Relaxed structures from a DFT study of these cases:
- the reaction Mg* + Cl* + Hacnac(g) → Mg(acnac)* + HCl(g) (acnac = 4-iminopent-2-en-2-olate) at a top Mg atom (originally bonded to 5 Cl) on MgCl2(10-14)
- the reaction Mg(acnac)* + Cl* → Mg vacancy + MgCl(acnac)(g) (acnac = 4-iminopent-2-en-2-olate) at a top Mg atom (originally bonded to 5 Cl) on MgCl2(10-14)
- the reaction Mg* + 2 Cl* → Mg vacancy + MgCl2(g) at a top Mg atom (originally bonded to 5 Cl) on MgCl2(10-14)
- the reaction Mg* + 2 Cl* + Hacnac(g) → Mg vacancy + MgCl(acnac)(g) + HCl(g) (acnac = 4-iminopent-2-en-2-olate) at a top Mg atom (originally bonded to 5 Cl) on MgCl2(10-14)
- the etch reaction MgCl2(s) + Hacnac(g) → MgCl(acnac)(g) + HCl(g) (acnac = 4-iminopent-2-en-2-olate) of bulk MgCl2 (R-3m)
- a top Mg atom (originally bonded to 5 Cl) carrying 1 acnac (the surface has 1 Cl fewer; acnac = 4-iminopent-2-en-2-olate) on MgCl2(10-14)

They can include metastable forms and reference structures, such as a clean host or a free molecule. Learned potentials proposed many of the starting structures, and made any amorphous part.

A slab (C5Cl47H8Mg24NO), relaxed in r2SCAN+rVV10 with the first 18 atoms held:
86
Lattice="13.0282 0 0 -5.1109 11.9838 0 0 0 27.5" pbc="T T F"
Cl 9.892 1.832 6.002
Cl 6.869 3.83 6.003
Cl 3.846 5.826 6.003
Cl 0.823 7.823 6.002
Cl -2.2 9.82 6
Cl 7.805 11.818 6
Cl 5.068 1.102 6.438
Cl 2.045 3.099 6.439
Cl -0.978 5.096 6.438
Cl 9.027 7.093 6.437
Cl 6.004 9.091 6.437
Cl 2.981 11.088 6.437
Mg 7.574 1.609 6.532
Mg 4.551 3.606 6.533
Mg 1.528 5.603 6.533
Mg -1.496 7.6 6.531
Mg 8.51 9.597 6.531
Mg 5.486 11.595 6.531
Mg 4.962 0.939 8.919
Mg 1.935 2.93 8.913
Mg -1.093 4.933 8.925
Mg 8.914 6.916 8.926
Cl 3.441 8.497 8.94
Mg 5.897 8.929 8.917
Mg 2.876 10.929 8.916
Cl 2.505 0.509 8.982
Cl 7.441 1.392 8.962
Cl -0.522 2.511 9.003
Cl 4.414 3.387 8.952
Cl 9.494 4.49 9.016
Cl 1.382 5.385 8.952
Cl 6.461 6.505 8.973
Cl -1.648 7.385 8.953
Cl 8.362 9.38 8.96
Cl 0.421 10.502 8.963
Cl 5.345 11.381 8.963
Cl 4.912 0.846 11.432
Cl 1.915 2.861 11.412
Cl -1.134 4.885 11.441
Cl 3.923 5.929 11.413
Cl 8.845 6.848 11.436
Cl 0.869 7.944 11.406
Mg 3.346 8.371 11.431
Cl 5.801 8.823 11.442
Cl 2.812 10.802 11.429
Mg 2.451 0.441 11.504
Mg -0.554 2.462 11.519
Cl 6.97 3.958 11.452
Mg 6.405 6.4 11.491
Cl -2.117 9.97 11.451
Mg 0.36 10.413 11.474
Cl 7.887 11.974 11.537
Mg 9.449 4.405 11.556
Cl 10.057 1.981 11.724
Mg 3.774 5.668 13.824
Mg 0.712 7.693 13.818
Mg 6.871 3.671 13.862
Cl 3.195 8.19 13.912
Mg -2.24 9.796 13.868
Cl 2.418 0.301 13.993
Cl -0.428 2.416 13.966
Cl 9.266 4.421 14.021
Cl 6.231 6.255 13.97
Cl 0.267 10.221 13.96
Mg 7.751 11.919 13.975
Cl 7.657 1.478 14.326
Mg 10.101 1.913 14.331
Cl 4.538 3.473 14.402
Cl 1.453 5.486 14.398
Cl -1.596 7.548 14.418
Cl 8.459 9.649 14.41
H 5.453 9.545 14.691
O 10.997 0.067 14.754
C 5.465 9.888 15.723
C 5.393 11.379 15.787
H 6.395 9.534 16.174
N 10.204 2.309 16.345
H 4.634 9.439 16.264
H 10.19 3.243 16.742
C 4.887 11.976 16.912
C 9.984 1.387 17.233
H 4.538 11.305 17.686
C 9.684 1.732 18.663
H 9.773 2.803 18.844
H 8.665 1.421 18.906
H 10.352 1.197 19.34

A slab (C5Cl47H8Mg24NO), relaxed in r2SCAN+rVV10 with the first 18 atoms held:
86
Lattice="13.0282 0 0 -5.1109 11.9838 0 0 0 27.5" pbc="T T F"
Cl 9.892 1.832 6.002
Cl 6.869 3.83 6.003
Cl 3.846 5.826 6.003
Cl 0.823 7.823 6.002
Cl -2.2 9.82 6
Cl 7.805 11.818 6
Cl 5.068 1.102 6.438
Cl 2.045 3.099 6.439
Cl -0.978 5.096 6.438
Cl 9.027 7.093 6.437
Cl 6.004 9.091 6.437
Cl 2.981 11.088 6.437
Mg 7.574 1.609 6.532
Mg 4.551 3.606 6.533
Mg 1.528 5.603 6.533
Mg -1.496 7.6 6.531
Mg 8.51 9.597 6.531
Mg 5.486 11.595 6.531
Mg 4.963 0.942 8.917
Mg 1.939 2.937 8.919
Mg -1.088 4.927 8.913
Mg 8.912 6.93 8.924
Mg 5.891 8.913 8.925
Cl 0.418 10.494 8.94
Mg 2.874 10.926 8.917
Cl 2.509 0.515 8.963
Cl 7.433 1.394 8.964
Cl -0.519 2.506 8.982
Cl 4.418 3.389 8.963
Cl 9.483 4.509 9.003
Cl 1.39 5.384 8.952
Cl 6.471 6.487 9.015
Cl -1.641 7.382 8.951
Cl 3.438 8.502 8.972
Cl 8.357 9.382 8.953
Cl 5.338 11.378 8.96
Cl 4.9 0.815 11.429
Cl 1.889 2.843 11.432
Cl -1.109 4.858 11.412
Cl 8.87 6.882 11.44
Cl 0.9 7.926 11.412
Cl 5.822 8.845 11.436
Cl -2.155 9.942 11.405
Mg 0.322 10.368 11.431
Cl 2.778 10.819 11.442
Mg 2.448 0.426 11.475
Cl 9.975 1.987 11.537
Mg -0.572 2.438 11.503
Mg 9.451 4.459 11.519
Cl 3.947 5.955 11.451
Mg 3.382 8.396 11.49
Cl 7.888 11.968 11.452
Mg 6.426 6.402 11.555
Cl 7.033 3.978 11.724
Mg 0.749 7.664 13.823
Mg -2.313 9.69 13.818
Mg 3.847 5.669 13.861
Cl 0.171 10.186 13.912
Mg 7.765 11.794 13.868
Cl 2.355 0.234 13.96
Mg 9.84 1.934 13.975
Cl -0.605 2.299 13.992
Cl 9.577 4.413 13.966
Cl 6.243 6.418 14.02
Cl 3.207 8.251 13.97
Cl 4.631 3.476 14.323
Mg 7.075 3.911 14.33
Cl 1.513 5.47 14.4
Cl -1.573 7.482 14.395
Cl 8.408 9.546 14.417
Cl 5.435 11.648 14.414
H 2.441 11.54 14.688
O 7.973 2.065 14.752
C 2.44 11.884 15.72
C 7.479 1.392 15.784
H 3.364 11.53 16.183
N 7.176 4.305 16.345
H 1.603 11.435 16.251
H 7.161 5.238 16.743
C 6.968 1.987 16.908
C 6.953 3.381 17.23
H 6.619 1.314 17.681
C 6.647 3.724 18.66
H 6.737 4.794 18.842
H 5.626 3.415 18.896
H 7.309 3.186 19.339

A slab (C5Cl47H8Mg24NO), relaxed in r2SCAN+rVV10 with the first 18 atoms held:
86
Lattice="13.0282 0 0 -5.1109 11.9838 0 0 0 27.5" pbc="T T F"
Cl 9.892 1.832 6.002
Cl 6.869 3.83 6.003
Cl 3.846 5.826 6.003
Cl 0.823 7.823 6.002
Cl -2.2 9.82 6
Cl 7.805 11.818 6
Cl 5.068 1.102 6.438
Cl 2.045 3.099 6.439
Cl -0.978 5.096 6.438
Cl 9.027 7.093 6.437
Cl 6.004 9.091 6.437
Cl 2.981 11.088 6.437
Mg 7.574 1.609 6.532
Mg 4.551 3.606 6.533
Mg 1.528 5.603 6.533
Mg -1.496 7.6 6.531
Mg 8.51 9.597 6.531
Mg 5.486 11.595 6.531
Mg 4.962 0.942 8.916
Mg 1.924 2.925 8.929
Mg -1.087 4.921 8.929
Mg 8.916 6.924 8.914
Mg 5.897 8.931 8.917
Cl 0.418 10.497 8.939
Mg 2.877 10.93 8.913
Cl 2.515 0.507 8.976
Cl 7.432 1.394 8.964
Cl -0.53 2.503 9.014
Cl 4.408 3.384 8.962
Cl 9.491 4.501 9.001
Cl 1.387 5.376 8.956
Cl 6.463 6.505 8.974
Cl -1.638 7.378 8.952
Cl 3.443 8.508 8.965
Cl 8.365 9.384 8.95
Cl 5.34 11.388 8.96
Cl 4.907 0.809 11.448
Cl 1.885 2.829 11.442
Cl -1.124 4.855 11.447
Cl 3.949 5.961 11.446
Cl 8.858 6.874 11.413
Cl 0.918 7.914 11.407
Cl 5.828 8.849 11.428
Cl -2.13 9.93 11.415
Mg 0.334 10.35 11.424
Cl 2.782 10.825 11.432
Mg 2.432 0.412 11.493
Cl 6.968 3.973 11.509
Mg 9.449 4.442 11.525
Mg 6.419 6.429 11.494
Mg 3.389 8.408 11.476
Cl 7.892 11.943 11.452
Mg -0.599 2.415 11.558
Cl 9.957 2.016 11.667
H 7.181 1.169 13.79
Mg 0.76 7.665 13.822
Mg -2.302 9.692 13.829
Mg 3.836 5.765 13.864
Cl 0.248 10.17 13.908
Mg 7.678 11.739 13.872
Cl 2.373 0.201 13.971
Cl -0.57 2.232 14.011
Mg 6.983 3.848 13.951
Cl 9.331 4.509 13.976
Cl 6.298 6.343 13.981
Cl 3.247 8.247 13.961
Mg 9.845 1.906 14.24
Cl 5.358 11.523 14.327
N 7.679 1.795 14.423
Cl 4.622 3.568 14.407
Cl 1.517 5.476 14.393
Cl -1.556 7.49 14.394
Cl 8.416 9.514 14.397
H 5.271 0.878 14.959
C 7.133 1.713 15.661
C 5.876 0.928 15.862
O 9.967 2.418 16.123
H 1.049 11.892 16.138
H 5.277 1.341 16.672
C 7.693 2.331 16.782
C 9.062 2.638 16.968
H 7.066 2.385 17.662
H 9.901 4.21 18.102
C 9.501 3.21 18.285
H 10.321 2.61 18.681
H 8.697 3.273 19.014

A slab (C5Cl47H8Mg24NO), relaxed in r2SCAN+rVV10 with the first 18 atoms held:
86
Lattice="13.0282 0 0 -5.1109 11.9838 0 0 0 27.5" pbc="T T F"
Cl 9.892 1.832 6.002
Cl 6.869 3.83 6.003
Cl 3.846 5.826 6.003
Cl 0.823 7.823 6.002
Cl -2.2 9.82 6
Cl 7.805 11.818 6
Cl 5.068 1.102 6.438
Cl 2.045 3.099 6.439
Cl -0.978 5.096 6.438
Cl 9.027 7.093 6.437
Cl 6.004 9.091 6.437
Cl 2.981 11.088 6.437
Mg 7.574 1.609 6.532
Mg 4.551 3.606 6.533
Mg 1.528 5.603 6.533
Mg -1.496 7.6 6.531
Mg 8.51 9.597 6.531
Mg 5.486 11.595 6.531
Mg 4.962 0.943 8.916
Mg 1.924 2.925 8.929
Mg -1.087 4.921 8.928
Mg 8.916 6.925 8.914
Mg 5.898 8.932 8.917
Cl 0.418 10.498 8.94
Mg 2.877 10.932 8.914
Cl 2.515 0.507 8.977
Cl 7.433 1.395 8.964
Cl -0.53 2.503 9.013
Cl 4.408 3.384 8.962
Cl 9.491 4.501 8.999
Cl 1.386 5.377 8.956
Cl 6.463 6.505 8.974
Cl -1.638 7.379 8.952
Cl 3.443 8.509 8.965
Cl 8.365 9.385 8.95
Cl 5.34 11.388 8.96
Cl 4.907 0.811 11.448
Cl 1.884 2.831 11.441
Cl -1.125 4.855 11.445
Cl 3.948 5.963 11.443
Cl 8.858 6.874 11.412
Cl 0.917 7.916 11.408
Cl 5.828 8.85 11.429
Cl -2.129 9.931 11.418
Mg 0.335 10.352 11.426
Cl 2.783 10.826 11.433
Mg 2.433 0.414 11.495
Cl 6.968 3.973 11.508
Mg 9.448 4.44 11.523
Mg 6.419 6.428 11.493
Mg 3.389 8.41 11.476
Cl 7.892 11.944 11.455
Mg -0.6 2.416 11.557
Cl 9.958 2.015 11.666
H 7.188 1.153 13.791
Mg 0.761 7.668 13.824
Mg -2.301 9.694 13.832
Mg 3.835 5.766 13.861
Cl 0.249 10.173 13.911
Mg 7.68 11.744 13.876
Cl 2.374 0.204 13.973
Cl -0.569 2.237 14.011
Mg 6.982 3.846 13.951
Cl 9.33 4.509 13.972
Cl 6.297 6.341 13.981
Cl 3.248 8.249 13.96
Mg 9.846 1.909 14.242
Cl 5.362 11.529 14.339
N 7.679 1.792 14.417
Cl 4.616 3.566 14.39
Cl 1.517 5.479 14.395
Cl -1.555 7.493 14.4
Cl 8.418 9.518 14.401
H 5.266 0.884 14.963
C 7.126 1.732 15.653
C 5.874 0.943 15.864
O 9.961 2.429 16.124
H 1.054 11.91 16.144
H 5.276 1.357 16.674
C 7.677 2.382 16.76
C 9.048 2.679 16.952
H 7.045 2.459 17.635
H 10.095 4.14 18.077
C 9.481 3.259 18.268
H 10.118 2.535 18.78
H 8.644 3.525 18.908

A molecule (C5ClH8MgNO), relaxed in r2SCAN+rVV10:
17
C5ClH8MgNO
Mg 1.756 1.238 -1.397
Cl 3.133 2.451 -2.619
O 1.834 -0.449 -0.528
C 0.906 -1.015 0.153
C 1.255 -2.356 0.726
C -0.357 -0.474 0.378
C -0.835 0.771 -0.085
C -2.228 1.156 0.331
N -0.127 1.609 -0.822
H 2.125 -2.25 1.377
H 0.436 -2.802 1.286
H 1.549 -3.025 -0.085
H -1.044 -1.063 0.97
H -2.208 1.539 1.354
H -2.637 1.933 -0.315
H -2.896 0.296 0.32
H -0.659 2.442 -1.044
